Relaxed structures from a DFT study of one Pt atom on free-standing pristine monolayer 1H-NbS2

They can include metastable forms and reference structures, such as a clean host or a free molecule. Learned potentials proposed many of the starting structures, and made any amorphous part.

A slab (16 Nb, 1 Pt and 32 S atoms), relaxed in rev-vdW-DF2:
49
Lattice="13.3287 0 0 -6.6643 11.543 0 0 0 17" pbc="T T F"
S 5.015 0.951 6.646
S -0.013 3.843 6.638
S 3.357 3.832 6.581
S 6.674 3.843 6.564
S 1.665 6.734 6.636
S 5.024 6.723 6.582
S 8.347 6.724 6.647
S 3.33 9.635 6.641
S 1.695 0.914 6.699
S 8.351 0.946 6.707
S 10.021 3.836 6.707
S -1.676 6.725 6.664
S -3.337 9.622 6.655
S 0.002 9.631 6.664
S 6.717 9.621 6.703
S 11.684 0.95 7.012
Nb 3.355 1.97 8.185
Nb 6.653 1.999 8.194
Nb -1.625 4.801 8.231
Nb 1.728 4.761 8.174
Nb 5.027 4.795 8.152
Nb 8.26 4.782 8.195
Nb -3.334 7.723 8.223
Nb 0.025 7.681 8.207
Nb 3.404 7.667 8.175
Nb 6.635 7.654 8.187
Nb 1.691 10.549 8.232
Nb -1.691 10.569 8.223
Nb 0.2 1.998 8.255
Nb 5.031 10.373 8.263
Nb -4.917 10.534 8.315
Nb 9.902 1.976 8.352
S 5.011 0.974 9.746
S 1.693 6.717 9.726
S 8.327 6.716 9.746
S 8.195 0.92 9.805
S 0.06 3.894 9.8
S 3.379 3.865 9.754
S 6.639 3.862 9.795
S 9.968 3.982 9.804
S -1.654 6.738 9.775
S 5.006 6.686 9.755
S 3.319 9.542 9.803
S -3.27 9.583 9.849
S 0 9.604 9.776
S 1.867 0.929 9.945
S 6.792 9.465 9.947
Pt 12.923 0.239 10.157
S 11.049 1.3 10.436

A slab (16 Nb, 1 Pt and 32 S atoms), relaxed in rev-vdW-DF2:
49
Lattice="13.3287 0 0 -6.6643 11.543 0 0 0 17" pbc="T T F"
S 4.995 0.962 6.334
S 11.659 0.965 6.339
S 8.329 6.735 6.335
S 1.662 0.98 6.415
S 8.329 0.974 6.369
S 3.319 3.849 6.396
S 6.672 3.844 6.371
S 9.986 3.843 6.366
S 0.002 3.85 6.399
S -1.666 6.743 6.391
S 1.654 6.739 6.395
S 4.991 6.743 6.397
S -3.314 9.61 6.411
S -0.009 9.616 6.389
S 3.331 9.618 6.398
S 6.648 9.615 6.414
Nb 6.646 1.911 7.933
Nb 10.013 1.916 7.932
Nb -1.706 4.799 7.94
Nb 5.029 4.789 7.939
Nb 8.334 4.829 7.932
Nb -4.99 10.577 7.894
Nb 1.653 10.619 7.94
Nb -0.057 1.902 7.955
Nb 3.395 1.898 7.953
Nb 1.668 4.81 7.96
Nb -3.384 7.657 7.954
Nb -0.009 7.704 7.959
Nb 3.331 7.696 7.958
Nb 6.719 7.656 7.951
Nb -1.657 10.646 7.955
Nb 4.99 10.642 7.955
S 8.329 0.981 9.5
S 1.663 1.071 9.515
S 6.677 3.841 9.497
S 9.98 3.84 9.502
S -0.022 3.86 9.503
S 3.345 3.858 9.504
S -1.67 6.717 9.509
S 1.655 6.74 9.529
S 4.995 6.718 9.501
S -3.232 9.561 9.525
S 0.012 9.632 9.512
S 3.311 9.634 9.502
S 6.568 9.567 9.514
S 5.017 0.975 9.554
S 11.637 0.977 9.551
S 8.328 6.71 9.552
Pt -4.994 10.579 10.666

A slab (16 Nb, 1 Pt and 32 S atoms), relaxed in rev-vdW-DF2:
49
Lattice="13.3287 0 0 -6.6643 11.543 0 0 0 17" pbc="T T F"
S 5.032 0.943 5.954
S 8.327 0.95 6.014
S 11.623 0.944 5.959
S -0.006 3.889 5.959
S 3.331 3.886 5.96
S 6.675 3.856 5.957
S 9.977 3.858 5.957
S -1.659 6.74 6.016
S 1.66 6.738 5.991
S 4.985 6.74 6.021
S 8.328 6.718 5.958
S -3.301 9.597 5.957
S 0 9.617 5.984
S 3.325 9.62 5.99
S 6.631 9.6 5.962
S 1.664 0.96 6.074
Nb -0.103 1.982 7.499
Nb 3.441 1.976 7.5
Nb 6.651 1.972 7.548
Nb 10.009 1.978 7.548
Nb -1.708 4.77 7.55
Nb 8.325 4.811 7.548
Nb -4.989 10.459 7.505
Nb -1.668 10.581 7.548
Nb 5.004 10.58 7.549
Nb 1.669 4.803 7.55
Nb 5.039 4.768 7.552
Nb -3.382 7.682 7.55
Nb 0.018 7.711 7.564
Nb 3.312 7.706 7.566
Nb 6.72 7.68 7.552
Nb 1.66 10.555 7.564
S 1.662 0.967 8.943
S 5.004 0.955 9.112
S 8.327 0.964 9.092
S 11.651 0.957 9.108
S -0.001 3.859 9.109
S 3.326 3.856 9.111
S 6.677 3.855 9.139
S 9.977 3.857 9.137
S -1.67 6.733 9.094
S 1.659 6.721 9.132
S 4.996 6.733 9.093
S 8.329 6.716 9.139
S -3.324 9.616 9.115
S -0.016 9.627 9.136
S 3.339 9.63 9.131
S 6.654 9.618 9.112
Pt 1.659 1.015 11.046

A slab (16 Nb, 1 Pt and 32 S atoms), relaxed in rev-vdW-DF2:
49
Lattice="13.3287 0 0 -6.6643 11.543 0 0 0 17" pbc="T T F"
S -0.005 4.145 6.618
S 3.367 3.849 6.878
S 6.662 3.881 6.895
S 9.957 3.856 6.881
S -1.701 6.832 6.909
S 1.697 6.827 6.899
S 1.823 0.896 7.02
S 5.026 0.904 6.951
S 8.299 0.904 6.956
S 11.512 0.907 7.022
S 5.021 6.779 6.976
S 8.297 6.778 6.977
S -0.008 9.625 6.976
S -3.412 9.673 7.097
S 3.414 9.675 7.091
S 6.661 9.691 7.164
Nb 0.01 2.121 7.809
Nb -1.715 4.859 8.38
Nb 1.715 4.854 8.38
Nb 3.499 1.991 8.531
Nb 6.659 1.98 8.471
Nb 9.833 1.992 8.526
Nb 5.017 4.81 8.48
Nb 8.3 4.8 8.484
Nb 0.01 7.682 8.509
Nb -3.351 7.654 8.557
Nb 3.33 7.66 8.551
Nb 6.664 7.68 8.596
Nb -1.639 10.547 8.57
Nb 1.646 10.539 8.566
Nb -5.01 10.55 8.815
Nb 5.005 10.558 8.814
S -0.004 3.747 9.767
Pt -0.003 1.075 10.043
S 3.289 3.895 10.04
S 10.035 3.898 10.038
S 5.101 0.977 10.095
S 8.225 0.973 10.085
S 6.661 3.868 10.059
S -1.645 6.671 10.053
S 1.645 6.667 10.058
S 4.975 6.68 10.106
S 8.34 6.677 10.112
S -0.006 9.565 10.128
S -3.264 9.52 10.186
S 3.263 9.521 10.185
S 6.659 9.467 10.322
S 2.23 0.846 10.376
S 11.092 0.848 10.382

A slab (16 Nb, 1 Pt and 32 S atoms), relaxed in rev-vdW-DF2:
49
Lattice="13.3287 0 0 -6.6643 11.543 0 0 0 17" pbc="T T F"
S 3.621 3.627 6.123
S 1.545 6.952 6.272
S 5.046 0.829 6.428
S 1.656 0.902 6.438
S 5.009 6.72 6.432
S 11.531 0.843 6.473
S 8.349 0.891 6.521
S 6.818 3.781 6.465
S 3.312 9.548 6.49
S -3.366 9.551 6.538
S -0.081 9.556 6.526
S 6.68 9.563 6.507
S 8.385 6.69 6.559
S 10.154 3.85 6.763
S -1.691 6.568 6.757
S 0.001 3.822 7.308
Nb 2.149 4.963 7.318
Nb 3.449 1.832 7.923
Nb 5.126 4.771 7.939
Pt -0.114 1.408 8.003
Nb 6.633 1.861 8.04
Nb 3.328 7.612 8.015
Nb 9.925 1.837 8.138
Nb 8.309 4.793 8.142
Nb 6.673 7.615 8.07
Nb -0.027 7.696 8.131
Nb -1.721 10.544 8.096
Nb 1.608 10.483 8.07
Nb 4.957 10.482 8.052
Nb -5.013 10.565 8.058
Nb -3.386 7.698 8.18
Nb -1.785 4.859 8.642
S 3.359 3.858 9.359
S 1.588 6.355 9.425
Nb 0.961 3.569 9.51
S 8.261 0.863 9.643
S 4.945 0.961 9.621
S 6.622 3.788 9.616
S 4.974 6.665 9.573
S 3.29 9.502 9.615
S 6.656 9.586 9.611
S 11.567 0.854 9.652
S 1.616 1.19 9.663
S 8.276 6.715 9.703
S -0.042 9.584 9.677
S -3.405 9.668 9.687
S 9.788 3.694 9.838
S -1.706 6.923 9.859
S -0.742 4.133 10.877

A slab (16 Nb, 1 Pt and 32 S atoms), relaxed in rev-vdW-DF2:
49
Lattice="13.3287 0 0 -6.6643 11.543 0 0 0 17" pbc="T T F"
S 1.665 0.963 6.333
S 8.326 0.965 6.337
S 4.997 6.734 6.333
S 4.997 0.974 6.369
S 11.658 0.981 6.415
S -0.013 3.85 6.397
S 3.339 3.844 6.37
S 6.654 3.844 6.367
S 9.999 3.85 6.399
S -1.676 6.739 6.395
S 1.658 6.743 6.398
S 8.331 6.743 6.391
S -3.34 9.615 6.391
S 0 9.617 6.398
S 3.314 9.614 6.413
S 6.683 9.61 6.41
Nb 3.315 1.913 7.932
Nb 6.683 1.915 7.933
Nb 1.698 4.79 7.939
Nb 5 4.83 7.932
Nb 8.293 4.798 7.94
Nb -1.675 10.619 7.94
Nb 5.007 10.576 7.894
Nb 0.064 1.897 7.952
Nb 9.938 1.903 7.955
Nb -1.667 4.811 7.961
Nb -3.34 7.702 7.96
Nb -0.002 7.697 7.96
Nb 3.388 7.656 7.951
Nb 6.613 7.657 7.953
Nb -4.99 10.646 7.953
Nb 1.657 10.644 7.954
S 4.996 0.982 9.499
S 11.66 1.07 9.512
S 3.346 3.841 9.498
S 6.647 3.841 9.501
S 0.012 3.858 9.503
S 9.975 3.859 9.504
S -1.676 6.74 9.531
S 1.663 6.718 9.501
S 8.326 6.717 9.509
S -3.32 9.633 9.51
S -0.02 9.634 9.503
S 3.238 9.568 9.513
S 6.763 9.563 9.523
S 1.686 0.975 9.553
S 8.305 0.977 9.552
S 4.997 6.71 9.551
Pt 5.002 10.579 10.667

A slab (16 Nb and 32 S atoms), relaxed in rev-vdW-DF2:
48
Lattice="13.3287 0 0 -6.6643 11.543 0 0 0 17" pbc="T T F"
S 1.664 0.962 6.922
S 4.985 0.969 6.939
S 8.322 0.965 6.947
S 11.67 0.957 6.925
S 0.006 3.841 6.923
S 3.332 3.847 6.926
S 6.65 3.854 6.937
S 9.989 3.851 6.95
S -1.675 6.737 6.947
S 1.673 6.729 6.925
S 4.996 6.733 6.922
S 8.317 6.74 6.938
S -3.347 9.626 6.936
S -0.008 9.622 6.949
S 3.338 9.614 6.923
S 6.663 9.619 6.925
Nb 0.008 1.92 8.501
Nb 3.302 1.936 8.5
Nb 6.659 1.927 8.5
Nb 10.034 1.899 8.5
Nb -1.624 4.787 8.499
Nb 1.668 4.804 8.499
Nb 4.973 4.826 8.5
Nb 8.322 4.812 8.5
Nb -3.338 7.699 8.499
Nb 0.036 7.668 8.499
Nb 3.339 7.691 8.499
Nb 6.636 7.709 8.499
Nb -5.023 10.597 8.5
Nb -1.676 10.582 8.5
Nb 1.707 10.558 8.499
Nb 5.002 10.576 8.5
S 9.989 3.851 10.05
S -0.008 9.622 10.05
S 1.665 0.961 10.078
S 4.985 0.968 10.061
S 8.322 0.965 10.053
S 11.669 0.957 10.075
S 0.006 3.842 10.077
S 3.332 3.847 10.073
S 6.65 3.854 10.063
S -1.675 6.737 10.052
S 1.673 6.729 10.074
S 4.996 6.733 10.077
S 8.317 6.741 10.061
S -3.347 9.625 10.063
S 3.338 9.614 10.076
S 6.663 9.619 10.074
